Relaxed structures from a DFT study of Si at the coincidence interface of Mo(110) with N-terminated TiN(111)

They can include metastable forms and reference structures, such as a clean host or a free molecule. Learned potentials proposed many of the starting structures, and made any amorphous part.

A periodic cell (Mo82N52SiTi39), relaxed in r2SCAN with the first 40 atoms held:
174
Lattice="7.2762 2.5725 0 -1.819 12.8626 0 -0.2757 -3.5504 21.373" pbc="T T T"
Ti 0.015 -1.74 17.378
Ti 2.944 -1.738 17.407
Ti 1.447 0.794 17.412
Ti 4.363 0.821 17.388
Ti 2.827 3.326 17.446
Ti 5.783 3.336 17.439
Ti 4.052 11.103 17.44
Ti -0.108 3.313 17.484
Ti 4.223 5.902 17.507
Ti -0.28 8.522 17.497
Ti 1.272 5.947 17.57
Ti 2.655 8.497 17.606
Ti 5.615 8.504 17.551
N -0.018 -0.075 18.58
N 2.939 -0.001 18.638
N 1.364 2.379 18.619
N 4.292 2.438 18.578
N 1.493 -2.5 18.743
N 5.896 0.07 18.739
N 2.763 4.922 18.721
N 5.657 4.893 18.734
N -0.099 4.889 18.769
N 4.308 7.502 18.804
N 2.532 10.395 18.79
N 5.403 10.395 18.83
N 1.118 7.726 18.938
Mo 1.327 3.854 20.045
Mo 0.167 -1.526 20.117
Mo 2.932 -1.48 20.129
Mo 4.039 3.883 20.07
Mo 5.771 6.43 20.092
Mo 2.882 6.502 20.074
Mo -0.609 1.146 20.228
Mo 2.06 1.147 20.243
Mo 4.737 1.131 20.185
Mo -0.511 8.806 20.2
Mo 3.935 11.397 20.162
Mo 0.17 6.25 20.304
Mo 4.79 8.903 20.287
Mo 2.164 9.014 20.381
Mo 1.463 3.448 1.012
Mo 4.175 3.449 1.035
Mo 5.993 6.038 0.969
Mo 0.527 6.061 1.007
Mo 3.249 6.058 0.969
Mo 2.366 8.623 1.022
Mo 5.076 8.642 1.024
Mo 2.337 0.892 1.079
Mo 6.9 3.447 1.051
Mo -0.384 8.597 1.105
Mo -1.29 11.19 1.118
Mo 1.442 11.167 1.134
Mo 4.175 11.165 1.11
Mo 3.266 13.776 1.15
Mo 0.5 2.191 3.28
Mo 3.226 2.187 3.296
Mo 5.962 2.187 3.302
Mo -0.368 4.758 3.255
Mo 2.349 4.76 3.254
Mo 5.052 4.768 3.284
Mo 1.466 7.317 3.278
Mo 4.188 7.325 3.265
Mo 0.53 9.883 3.321
Mo 3.264 9.884 3.307
Mo 5.998 9.883 3.296
Mo -0.405 12.466 3.311
Mo 2.332 12.463 3.329
Mo 5.075 12.45 3.35
Mo 2.327 0.888 5.51
Mo 1.436 3.477 5.487
Mo 4.16 3.483 5.491
Mo 6.883 3.468 5.501
Mo 0.536 6.041 5.498
Mo 3.246 6.057 5.536
Mo 5.989 6.051 5.504
Mo -0.376 8.585 5.544
Mo 2.345 8.597 5.517
Mo 5.082 8.603 5.503
Mo -1.322 11.164 5.513
Mo 1.412 11.165 5.516
Mo 4.139 11.161 5.528
Mo 3.231 13.742 5.513
Mo 1.353 -0.44 7.728
Mo 5.916 2.144 7.703
Mo 0.548 2.212 7.731
Mo 3.223 2.163 7.701
Mo -0.292 4.831 7.713
Mo 2.426 4.815 7.731
Mo 5.147 4.807 7.739
Si 1.457 7.367 7.744
Mo 4.23 7.351 7.739
Mo -1.288 7.319 7.755
Mo 3.224 9.824 7.764
Mo 0.457 9.865 7.763
Mo 2.258 12.408 7.75
Mo 4.988 12.412 7.769
Mo 4.58 0.771 10.025
Mo 1.248 5.894 10.011
Mo -0.173 8.438 10.006
Mo 2.669 8.445 10.036
Mo 1.31 11.033 10.028
Mo 4.174 11.023 10.024
Mo -1.603 11.071 10.028
Mo 1.593 0.753 10.061
Mo -0.15 3.306 10.06
Mo 2.849 3.304 10.055
Mo 5.865 3.308 10.059
Mo 4.171 5.888 10.077
Mo 5.611 8.443 10.06
N 3.056 -0.07 11.277
N 0.076 -0.043 11.289
N 1.375 2.541 11.305
N 4.362 2.539 11.288
N -0.172 5.072 11.331
N 2.723 5.081 11.331
N 5.685 5.09 11.331
N 4.148 7.623 11.342
N -0.196 10.171 11.305
N 2.705 10.164 11.328
N 5.622 10.182 11.326
N 4.167 12.767 11.29
N 1.234 7.602 11.359
Ti 1.529 -0.932 12.507
Ti -0.051 1.678 12.548
Ti 2.9 1.671 12.515
Ti 5.856 1.655 12.51
Ti 2.646 11.924 12.54
Ti 1.316 4.237 12.581
Ti 4.272 4.241 12.575
Ti -0.202 6.77 12.62
Ti 2.727 6.782 12.61
Ti 5.661 6.785 12.603
Ti -1.699 9.332 12.555
Ti 1.226 9.333 12.602
Ti 4.148 9.338 12.588
N 0.068 -1.797 13.725
N 1.46 0.782 13.713
N 4.403 0.783 13.714
N 2.831 3.358 13.75
N 5.784 3.356 13.727
N 1.183 11.061 13.749
N -0.115 3.361 13.779
N 1.28 5.93 13.813
N 4.216 5.933 13.799
N -0.232 8.483 13.797
N 2.695 8.483 13.814
N 5.619 8.493 13.812
N 4.116 11.052 13.774
Ti 0.008 -0.079 14.971
Ti 2.951 -0.088 14.977
Ti 5.882 -0.093 14.996
Ti 1.384 2.483 14.979
Ti 4.34 2.489 14.977
Ti 2.771 5.05 15.03
Ti 5.716 5.053 14.999
Ti -0.282 10.199 15.021
Ti 2.656 10.195 15.045
Ti -0.166 5.046 15.067
Ti 1.242 7.625 15.101
Ti 4.172 7.63 15.084
Ti 5.594 10.2 15.07
N 1.484 -0.924 16.181
N 4.42 -0.925 16.213
N -0.063 1.631 16.207
N 2.882 1.638 16.179
N 5.824 1.645 16.173
N 4.271 4.201 16.235
N -1.74 9.357 16.248
N 1.322 4.205 16.281
N -0.209 6.769 16.338
N 2.724 6.771 16.34
N 5.663 6.769 16.305
N 1.206 9.348 16.3
N 4.126 9.341 16.335

A periodic cell (Mo82N52SiTi39), relaxed in r2SCAN with the first 40 atoms held:
174
Lattice="7.2762 2.5725 0 -1.819 12.8626 0 -0.2757 -3.5504 21.373" pbc="T T T"
Ti 0.015 -1.74 17.378
Ti 2.944 -1.738 17.407
Ti 1.447 0.794 17.412
Ti 4.363 0.821 17.388
Ti 2.827 3.326 17.446
Ti 5.783 3.336 17.439
Ti 4.052 11.103 17.44
Ti -0.108 3.313 17.484
Ti 4.223 5.902 17.507
Ti -0.28 8.522 17.497
Ti 1.272 5.947 17.57
Ti 2.655 8.497 17.606
Ti 5.615 8.504 17.551
N -0.018 -0.075 18.58
N 2.939 -0.001 18.638
N 1.364 2.379 18.619
N 4.292 2.438 18.578
N 1.493 -2.5 18.743
N 5.896 0.07 18.739
N 2.763 4.922 18.721
N 5.657 4.893 18.734
N -0.099 4.889 18.769
N 4.308 7.502 18.804
N 2.532 10.395 18.79
N 5.403 10.395 18.83
N 1.118 7.726 18.938
Mo 1.327 3.854 20.045
Mo 0.167 -1.526 20.117
Mo 2.932 -1.48 20.129
Mo 4.039 3.883 20.07
Mo 5.771 6.43 20.092
Mo 2.882 6.502 20.074
Mo -0.609 1.146 20.228
Mo 2.06 1.147 20.243
Mo 4.737 1.131 20.185
Mo -0.511 8.806 20.2
Mo 3.935 11.397 20.162
Mo 0.17 6.25 20.304
Mo 4.79 8.903 20.287
Mo 2.164 9.014 20.381
Mo 1.474 3.443 1.012
Mo 4.187 3.449 1.036
Mo 6.004 6.038 0.968
Mo 0.536 6.059 1.005
Mo 3.256 6.059 0.973
Mo 2.375 8.621 1.019
Mo 5.086 8.643 1.021
Mo 2.348 0.892 1.079
Mo 6.911 3.443 1.054
Mo -0.371 8.595 1.103
Mo -1.281 11.189 1.121
Mo 1.453 11.168 1.137
Mo 4.184 11.163 1.111
Mo 3.273 13.774 1.149
Mo 0.521 2.187 3.278
Mo 3.25 2.174 3.309
Mo 5.979 2.185 3.301
Mo -0.351 4.756 3.257
Mo 2.365 4.758 3.252
Mo 5.076 4.755 3.271
Mo 1.475 7.328 3.297
Mo 4.203 7.326 3.263
Mo 0.555 9.885 3.322
Mo 3.286 9.886 3.309
Mo 6.023 9.883 3.295
Mo -0.384 12.464 3.31
Mo 2.35 12.465 3.329
Mo 5.09 12.457 3.33
Mo 2.347 0.887 5.513
Mo 1.455 3.476 5.489
Mo 4.18 3.476 5.484
Mo 6.904 3.466 5.502
Mo 0.565 6.038 5.499
Mo 3.288 6.04 5.507
Mo 6.011 6.045 5.504
Mo -0.376 8.607 5.548
Mo 2.378 8.611 5.513
Mo 5.108 8.607 5.507
Mo -1.284 11.169 5.501
Mo 1.439 11.167 5.53
Mo 4.176 11.165 5.52
Mo 3.278 13.725 5.542
Mo 1.351 -0.471 7.728
Mo 5.921 2.129 7.707
Mo 0.568 2.193 7.734
Mo 3.241 2.154 7.705
Mo -0.284 4.798 7.711
Mo 2.442 4.798 7.718
Mo 5.154 4.782 7.737
Mo 1.533 7.352 7.749
Mo 4.254 7.368 7.731
Si 5.057 12.414 7.702
Mo -1.206 7.311 7.762
Mo 0.526 9.859 7.776
Mo 3.313 9.921 7.765
Mo 2.272 12.437 7.765
Mo 5.562 8.443 10.043
Mo -0.213 8.457 10.043
Mo 2.676 8.457 10.043
Mo -1.621 11.017 9.972
Mo 1.308 11.066 10.027
Mo 4.176 11.062 9.999
Mo 1.574 0.758 10.054
Mo 4.529 0.804 10.074
Mo -0.171 3.315 10.057
Mo 2.805 3.307 10.061
Mo 5.847 3.281 10.07
Mo 1.218 5.87 10.056
Mo 4.163 5.883 10.058
N 0.065 -0.078 11.271
N 3.021 -0.066 11.297
N 1.345 2.532 11.31
N 4.335 2.562 11.305
N -0.222 5.065 11.346
N 2.721 5.079 11.342
N 5.666 5.089 11.328
N 1.223 7.615 11.33
N 4.138 7.619 11.348
N -0.198 10.202 11.301
N 2.722 10.197 11.318
N 5.6 10.178 11.33
N 4.154 12.788 11.276
Ti 1.498 -0.925 12.495
Ti 2.883 1.673 12.524
Ti 5.836 1.665 12.525
Ti -1.709 9.345 12.548
Ti 2.631 11.925 12.546
Ti -0.069 1.674 12.551
Ti 1.31 4.229 12.584
Ti 4.251 4.249 12.573
Ti -0.2 6.771 12.614
Ti 2.719 6.787 12.61
Ti 5.65 6.787 12.603
Ti 1.22 9.344 12.593
Ti 4.149 9.348 12.589
N 0.059 -1.795 13.726
N 1.449 0.781 13.717
N 4.392 0.786 13.715
N 5.773 3.359 13.732
N 1.176 11.066 13.746
N -0.127 3.362 13.781
N 2.819 3.359 13.757
N 1.269 5.93 13.81
N 4.204 5.937 13.801
N -0.239 8.487 13.789
N 2.687 8.491 13.809
N 5.613 8.498 13.811
N 4.108 11.059 13.772
Ti 0.002 -0.079 14.974
Ti 2.947 -0.087 14.979
Ti 5.877 -0.09 14.999
Ti 1.374 2.481 14.983
Ti 4.331 2.493 14.978
Ti 5.706 5.05 15.002
Ti 2.758 5.054 15.031
Ti -0.283 10.201 15.015
Ti -0.177 5.054 15.068
Ti 1.236 7.63 15.094
Ti 4.162 7.631 15.087
Ti 2.655 10.193 15.052
Ti 5.588 10.206 15.066
N 1.482 -0.924 16.183
N 4.418 -0.925 16.212
N -0.068 1.632 16.208
N 2.877 1.64 16.18
N 5.82 1.646 16.174
N 4.264 4.204 16.237
N -1.741 9.359 16.246
N 1.317 4.205 16.281
N -0.211 6.771 16.337
N 2.72 6.774 16.341
N 5.659 6.769 16.305
N 1.202 9.35 16.299
N 4.126 9.342 16.335

A slab (Mo83N52SiTi39), relaxed in r2SCAN with the first 40 atoms held:
175
Lattice="7.2762 2.5725 0 -1.819 12.8626 0 0 0 32.88" pbc="T T F"
Ti 1.447 0.794 12.41
Ti 2.827 3.326 12.444
Ti 5.783 3.336 12.438
Ti 1.125 11.125 12.406
Ti 4.052 11.103 12.439
Ti 2.544 13.684 12.387
Ti 5.472 13.695 12.376
Ti -0.108 3.313 12.483
Ti 4.223 5.902 12.506
Ti -0.28 8.522 12.495
Ti 5.615 8.504 12.55
Ti 1.272 5.947 12.568
Ti 2.655 8.497 12.605
N 1.364 2.379 13.618
N 4.292 2.438 13.577
N 1.12 12.862 13.637
N 5.439 15.36 13.578
N 2.763 4.922 13.72
N 5.657 4.893 13.733
N -0.326 10.363 13.742
N 4.077 12.933 13.737
N -0.099 4.889 13.768
N 4.308 7.502 13.803
N 2.532 10.395 13.789
N 5.403 10.395 13.829
N 1.118 7.726 13.937
Mo 1.327 3.854 15.044
Mo 4.039 3.883 15.068
Mo 5.771 6.43 15.09
Mo 2.882 6.502 15.072
Mo 1.113 11.383 15.127
Mo 5.624 13.909 15.115
Mo 2.06 1.147 15.241
Mo 6.667 3.719 15.226
Mo -0.511 8.806 15.199
Mo 3.935 11.397 15.161
Mo 2.918 13.994 15.183
Mo 0.17 6.25 15.302
Mo 4.79 8.903 15.285
Mo 2.164 9.014 15.379
Si 1.271 5.955 5.527
N 4.289 2.543 6.499
N 5.689 5.12 6.517
N -0.053 5.152 6.489
N 2.636 5.176 6.464
N 1.25 7.493 6.5
N -0.287 10.174 6.522
N 2.633 10.168 6.541
N 1.091 12.78 6.5
N 4.03 12.773 6.517
N 5.426 15.362 6.499
N 1.359 2.542 6.571
N 4.178 7.636 6.628
N 5.606 10.186 6.624
Ti -0.12 1.611 7.306
Ti 2.841 1.614 7.303
Ti 4.211 4.237 7.261
Ti 5.691 6.803 7.339
Ti 1.165 9.317 7.312
Ti -0.38 11.904 7.29
Ti 2.55 11.906 7.305
Ti 5.491 11.935 7.345
Ti 3.943 14.492 7.281
Ti 4.103 9.371 7.406
Ti 1.317 4.125 7.533
Ti -0.29 6.828 7.59
Ti 2.797 6.831 7.596
N 1.428 0.792 8.793
N 2.823 3.398 8.821
N 5.761 3.384 8.787
N 1.157 11.046 8.814
N 5.495 13.629 8.797
N 2.545 13.652 8.781
N -0.128 3.389 8.85
N 4.219 5.936 8.859
N -0.225 8.481 8.875
N 2.689 8.489 8.889
N 5.642 8.491 8.907
N 4.089 11.05 8.859
N 1.294 5.938 8.954
Ti 1.375 2.454 9.989
Ti 4.311 2.494 9.95
Ti 5.704 5.067 9.973
Ti -0.305 10.191 9.986
Ti 2.638 10.193 10.021
Ti 1.102 12.765 9.954
Ti 4.027 12.779 9.973
Ti 5.436 15.344 9.951
Ti -0.156 5.079 10.117
Ti 2.766 5.07 10.067
Ti 4.202 7.659 10.12
Ti 5.581 10.213 10.092
Ti 1.252 7.631 10.151
N -0.07 1.629 11.198
N 2.877 1.635 11.174
N 4.28 4.202 11.23
N -0.348 11.933 11.171
N 2.587 11.935 11.203
N 5.523 11.942 11.246
N 3.99 14.505 11.163
N 1.332 4.2 11.286
N 5.672 6.766 11.312
N 1.193 9.368 11.3
N 4.114 9.359 11.342
N -0.214 6.785 11.351
N 2.739 6.78 11.352
Mo 2.979 2.506 17.338
Mo 5.727 2.487 17.34
Mo 0.256 2.51 17.375
Mo 2.097 5.073 17.389
Mo 4.805 5.09 17.383
Mo -0.625 12.755 17.373
Mo 2.092 12.762 17.407
Mo 4.813 12.761 17.418
Mo -0.648 5.047 17.468
Mo 1.174 7.622 17.494
Mo 3.906 7.618 17.484
Mo 0.253 10.206 17.453
Mo 2.998 10.228 17.52
Mo 5.717 10.215 17.492
Mo 2.08 1.205 19.626
Mo 1.197 3.77 19.638
Mo 3.919 3.773 19.625
Mo 6.638 3.776 19.618
Mo 2.973 14.068 19.646
Mo 0.271 6.336 19.682
Mo 3.005 6.339 19.664
Mo 5.736 6.335 19.655
Mo -0.663 8.915 19.678
Mo 2.075 8.919 19.695
Mo 4.813 8.909 19.697
Mo -1.583 11.5 19.652
Mo 1.141 11.497 19.663
Mo 3.879 11.501 19.678
Mo 0.255 2.482 21.861
Mo 2.978 2.487 21.876
Mo 5.704 2.48 21.882
Mo 2.087 5.044 21.887
Mo -0.643 5.053 21.89
Mo 4.808 5.053 21.866
Mo 1.175 7.627 21.895
Mo 3.904 7.626 21.897
Mo 0.261 10.216 21.884
Mo 2.989 10.206 21.888
Mo 5.718 10.214 21.902
Mo -0.658 12.786 21.865
Mo 2.08 12.802 21.881
Mo 4.81 12.789 21.886
Mo 2.099 1.188 24.099
Mo 1.185 3.775 24.109
Mo 3.932 3.76 24.127
Mo 6.635 3.788 24.051
Mo 0.261 6.343 24.138
Mo 2.996 6.343 24.139
Mo 5.737 6.343 24.149
Mo -0.669 8.914 24.116
Mo 4.801 8.913 24.143
Mo -1.583 11.525 24.124
Mo 1.152 11.484 24.061
Mo 3.859 11.508 24.133
Mo 2.987 14.067 24.146
Mo 2.058 8.918 24.155
Mo 0.346 2.427 26.228
Mo 3.056 2.563 26.184
Mo 4.868 5.049 26.211
Mo 2.104 5.059 26.233
Mo 0.156 10.246 26.237
Mo 2.919 10.213 26.214
Mo 5.685 10.196 26.236
Mo 4.731 12.675 26.203
Mo -0.641 5.046 26.259
Mo 1.161 7.638 26.258
Mo 3.899 7.628 26.257
Mo 0.577 12.748 26.398
Mo 5.341 15.371 26.408

A slab (Mo82N52SiTi39), relaxed in r2SCAN with the first 40 atoms held:
174
Lattice="7.2762 2.5725 0 -1.819 12.8626 0 0 0 32.88" pbc="T T F"
Ti 1.447 0.794 12.41
Ti 2.827 3.326 12.444
Ti 5.783 3.336 12.438
Ti 1.125 11.125 12.406
Ti 4.052 11.103 12.439
Ti 2.544 13.684 12.387
Ti 5.472 13.695 12.376
Ti -0.108 3.313 12.483
Ti 4.223 5.902 12.506
Ti -0.28 8.522 12.495
Ti 5.615 8.504 12.55
Ti 1.272 5.947 12.568
Ti 2.655 8.497 12.605
N 1.364 2.379 13.618
N 4.292 2.438 13.577
N 1.12 12.862 13.637
N 5.439 15.36 13.578
N 2.763 4.922 13.72
N 5.657 4.893 13.733
N -0.326 10.363 13.742
N 4.077 12.933 13.737
N -0.099 4.889 13.768
N 4.308 7.502 13.803
N 2.532 10.395 13.789
N 5.403 10.395 13.829
N 1.118 7.726 13.937
Mo 1.327 3.854 15.044
Mo 4.039 3.883 15.068
Mo 5.771 6.43 15.09
Mo 2.882 6.502 15.072
Mo 1.113 11.383 15.127
Mo 5.624 13.909 15.115
Mo 2.06 1.147 15.241
Mo 6.667 3.719 15.226
Mo -0.511 8.806 15.199
Mo 3.935 11.397 15.161
Mo 2.918 13.994 15.183
Mo 0.17 6.25 15.302
Mo 4.79 8.903 15.285
Mo 2.164 9.014 15.379
N 1.363 2.516 6.519
N 4.303 2.508 6.507
N 5.699 5.094 6.538
N -0.302 10.194 6.533
N 1.09 12.778 6.503
N 4.032 12.771 6.515
N 5.425 15.36 6.5
N -0.176 5.085 6.577
N 2.761 5.092 6.558
N 1.231 7.635 6.587
N 4.165 7.645 6.587
N 2.636 10.193 6.555
N 5.572 10.198 6.574
Ti -0.104 1.63 7.283
Ti 2.834 1.625 7.273
Ti 1.299 4.21 7.331
Ti 4.235 4.208 7.304
Ti -0.384 11.911 7.28
Ti 2.557 11.912 7.297
Ti 5.499 11.915 7.321
Ti 3.953 14.485 7.274
Ti -0.235 6.782 7.385
Ti 2.702 6.784 7.379
Ti 5.639 6.787 7.36
Ti 1.163 9.346 7.35
Ti 4.104 9.349 7.372
N 1.432 0.797 8.807
N 2.82 3.378 8.849
N 5.766 3.375 8.822
N 1.159 11.055 8.845
N 2.554 13.647 8.806
N 5.497 13.635 8.82
N -0.118 3.372 8.877
N 1.287 5.933 8.917
N 4.218 5.938 8.902
N -0.246 8.485 8.899
N 2.691 8.492 8.92
N 5.625 8.498 8.921
N 4.093 11.053 8.873
Ti 1.372 2.464 9.946
Ti 5.439 15.339 9.95
Ti 4.321 2.475 9.951
Ti 5.705 5.048 9.968
Ti 2.76 5.055 10.002
Ti -0.303 10.201 9.984
Ti 2.642 10.196 10.017
Ti 5.59 10.205 10.05
Ti 1.106 12.769 9.954
Ti 4.034 12.773 9.964
Ti -0.167 5.066 10.059
Ti 1.248 7.635 10.095
Ti 4.177 7.643 10.089
N -0.066 1.634 11.197
N 2.874 1.64 11.173
N 4.272 4.204 11.227
N -0.345 11.934 11.176
N 2.589 11.936 11.207
N 5.526 11.935 11.243
N 3.993 14.505 11.169
N 1.329 4.203 11.272
N -0.211 6.778 11.333
N 2.729 6.773 11.337
N 5.67 6.769 11.3
N 1.194 9.359 11.294
N 4.12 9.353 11.329
Mo 2.981 2.507 17.34
Mo 5.728 2.49 17.341
Mo 0.26 2.512 17.376
Mo 2.1 5.074 17.389
Mo 4.809 5.089 17.383
Mo 0.249 10.211 17.449
Mo -0.625 12.758 17.376
Mo 2.092 12.764 17.407
Mo 4.811 12.764 17.418
Mo -0.646 5.048 17.47
Mo 1.178 7.623 17.493
Mo 3.911 7.615 17.482
Mo 2.995 10.23 17.516
Mo 5.719 10.216 17.492
Mo 2.083 1.213 19.627
Mo 1.202 3.771 19.642
Mo 3.925 3.773 19.629
Mo 6.641 3.778 19.623
Mo 2.975 14.074 19.648
Mo 0.276 6.335 19.68
Mo 3.011 6.338 19.661
Mo 5.74 6.336 19.659
Mo -0.662 8.918 19.671
Mo 2.072 8.916 19.685
Mo 4.813 8.915 19.694
Mo -1.582 11.503 19.656
Mo 1.145 11.501 19.667
Mo 3.879 11.502 19.677
Mo 0.262 2.485 21.869
Mo 2.988 2.487 21.89
Mo 5.706 2.477 21.901
Mo 2.093 5.045 21.885
Mo -0.641 5.059 21.883
Mo 4.814 5.052 21.875
Mo 1.175 7.636 21.895
Mo 3.906 7.632 21.891
Mo 0.27 10.223 21.882
Mo 2.988 10.207 21.875
Mo 5.725 10.213 21.89
Mo -0.651 12.795 21.863
Mo 2.08 12.813 21.887
Mo 4.813 12.793 21.866
Mo 2.111 1.196 24.122
Mo 1.179 3.791 24.103
Mo 3.931 3.764 24.142
Mo 6.638 3.795 24.064
Mo 0.273 6.351 24.132
Mo 2.996 6.357 24.132
Mo -0.686 8.932 24.122
Mo 4.814 8.914 24.134
Mo -1.574 11.529 24.105
Mo 1.157 11.503 24.064
Mo 3.857 11.49 24.074
Mo 5.734 6.356 24.15
Mo 2.074 8.934 24.154
Mo 3.01 14.035 24.203
Mo 0.307 2.432 26.218
Mo 2.96 2.634 26.216
Mo 2.11 5.08 26.244
Mo 4.862 5.072 26.209
Mo 2.959 10.24 26.193
Mo 5.741 10.183 26.212
Mo 0.184 10.267 26.197
Si 4.803 12.646 26.166
Mo -0.626 5.055 26.268
Mo 1.188 7.647 26.252
Mo 3.889 7.678 26.255
Mo 0.478 12.787 26.44
Mo 5.342 15.244 26.382

A slab (Mo82N52SiTi39), relaxed in r2SCAN with the first 40 atoms held:
174
Lattice="7.2762 2.5725 0 -1.819 12.8626 0 0 0 32.88" pbc="T T F"
Ti 1.447 0.794 12.41
Ti 2.827 3.326 12.444
Ti 5.783 3.336 12.438
Ti 1.125 11.125 12.406
Ti 4.052 11.103 12.439
Ti 2.544 13.684 12.387
Ti 5.472 13.695 12.376
Ti -0.108 3.313 12.483
Ti 4.223 5.902 12.506
Ti -0.28 8.522 12.495
Ti 5.615 8.504 12.55
Ti 1.272 5.947 12.568
Ti 2.655 8.497 12.605
N 1.364 2.379 13.618
N 4.292 2.438 13.577
N 1.12 12.862 13.637
N 5.439 15.36 13.578
N 2.763 4.922 13.72
N 5.657 4.893 13.733
N -0.326 10.363 13.742
N 4.077 12.933 13.737
N -0.099 4.889 13.768
N 4.308 7.502 13.803
N 2.532 10.395 13.789
N 5.403 10.395 13.829
N 1.118 7.726 13.937
Mo 1.327 3.854 15.044
Mo 4.039 3.883 15.068
Mo 5.771 6.43 15.09
Mo 2.882 6.502 15.072
Mo 1.113 11.383 15.127
Mo 5.624 13.909 15.115
Mo 2.06 1.147 15.241
Mo 6.667 3.719 15.226
Mo -0.511 8.806 15.199
Mo 3.935 11.397 15.161
Mo 2.918 13.994 15.183
Mo 0.17 6.25 15.302
Mo 4.79 8.903 15.285
Mo 2.164 9.014 15.379
N 1.363 2.516 6.519
N 4.303 2.508 6.506
N 5.698 5.094 6.538
N -0.303 10.194 6.533
N 1.09 12.778 6.503
N 4.033 12.771 6.515
N 5.425 15.36 6.5
N -0.176 5.085 6.577
N 2.76 5.092 6.558
N 1.231 7.635 6.587
N 4.165 7.645 6.587
N 2.636 10.193 6.555
N 5.572 10.198 6.574
Ti -0.104 1.63 7.283
Ti 2.834 1.625 7.273
Ti 1.299 4.21 7.331
Ti 4.235 4.208 7.303
Ti -0.384 11.911 7.28
Ti 2.557 11.912 7.297
Ti 5.499 11.915 7.321
Ti 3.953 14.485 7.273
Ti -0.234 6.782 7.385
Ti 2.702 6.784 7.378
Ti 5.639 6.787 7.36
Ti 1.163 9.346 7.35
Ti 4.104 9.35 7.372
N 1.432 0.797 8.807
N 2.82 3.378 8.849
N 5.766 3.375 8.823
N 1.159 11.055 8.845
N 2.554 13.647 8.806
N 5.497 13.635 8.82
N -0.118 3.372 8.877
N 1.287 5.933 8.917
N 4.218 5.938 8.901
N -0.246 8.485 8.899
N 2.691 8.492 8.92
N 5.625 8.498 8.921
N 4.093 11.053 8.873
Ti 1.372 2.464 9.946
Ti 5.439 15.339 9.949
Ti 4.321 2.474 9.951
Ti 5.706 5.049 9.968
Ti 2.761 5.055 10.001
Ti -0.304 10.201 9.984
Ti 2.642 10.196 10.017
Ti 5.591 10.205 10.05
Ti 1.105 12.768 9.954
Ti 4.034 12.773 9.964
Ti -0.167 5.067 10.061
Ti 1.248 7.635 10.095
Ti 4.177 7.643 10.088
N -0.066 1.634 11.197
N 2.874 1.64 11.173
N 4.273 4.204 11.226
N -0.345 11.934 11.176
N 2.589 11.936 11.207
N 5.526 11.935 11.243
N 3.993 14.505 11.169
N 1.329 4.203 11.272
N -0.211 6.778 11.333
N 2.729 6.773 11.337
N 5.67 6.769 11.3
N 1.194 9.359 11.295
N 4.12 9.353 11.33
Mo 2.982 2.505 17.341
Mo 5.73 2.49 17.338
Mo 0.261 2.51 17.378
Mo 2.098 5.071 17.388
Mo 4.807 5.089 17.384
Mo -0.624 12.758 17.374
Mo 2.092 12.762 17.407
Mo 4.815 12.761 17.423
Mo -0.649 5.048 17.469
Mo 1.174 7.626 17.497
Mo 3.907 7.615 17.481
Mo 0.253 10.208 17.455
Mo 3 10.227 17.517
Mo 5.715 10.212 17.488
Mo 2.085 1.206 19.626
Mo 1.199 3.773 19.636
Mo 3.925 3.772 19.629
Mo 6.648 3.771 19.629
Mo 2.978 14.072 19.641
Mo 0.274 6.338 19.68
Mo 3.008 6.343 19.662
Mo 5.74 6.335 19.653
Mo -0.657 8.92 19.676
Mo 2.077 8.92 19.691
Mo 4.81 8.923 19.705
Mo -1.581 11.504 19.651
Mo 1.146 11.501 19.656
Mo 3.883 11.507 19.672
Mo 0.254 2.482 21.859
Mo 2.986 2.496 21.866
Mo 5.711 2.469 21.889
Mo 2.09 5.047 21.887
Mo -0.644 5.052 21.886
Mo 4.811 5.055 21.869
Mo 1.17 7.62 21.881
Mo 3.905 7.626 21.89
Mo 0.255 10.218 21.878
Mo 2.97 10.22 21.897
Mo 5.717 10.208 21.882
Mo -0.633 12.779 21.881
Mo 2.09 12.804 21.881
Mo 4.815 12.79 21.87
Si 1.205 11.502 24.018
Mo 2.117 1.213 24.067
Mo 1.174 3.777 24.099
Mo 3.941 3.763 24.132
Mo 6.638 3.786 24.065
Mo 5.732 6.346 24.141
Mo 0.257 6.352 24.136
Mo 2.987 6.351 24.129
Mo -0.657 8.925 24.09
Mo 2.054 8.937 24.125
Mo 4.799 8.921 24.134
Mo -1.527 11.538 24.138
Mo 3.899 11.523 24.094
Mo 3.017 14.073 24.118
Mo 2.829 10.309 26.095
Mo 0.325 2.426 26.226
Mo 3 2.567 26.165
Mo -0.631 5.037 26.248
Mo 2.094 5.053 26.233
Mo 4.848 5.075 26.198
Mo 1.14 7.632 26.249
Mo 3.9 7.653 26.235
Mo 0.143 10.173 26.214
Mo 4.771 12.621 26.223
Mo 0.554 12.665 26.244
Mo 5.675 10.195 26.252
Mo 5.357 15.308 26.406
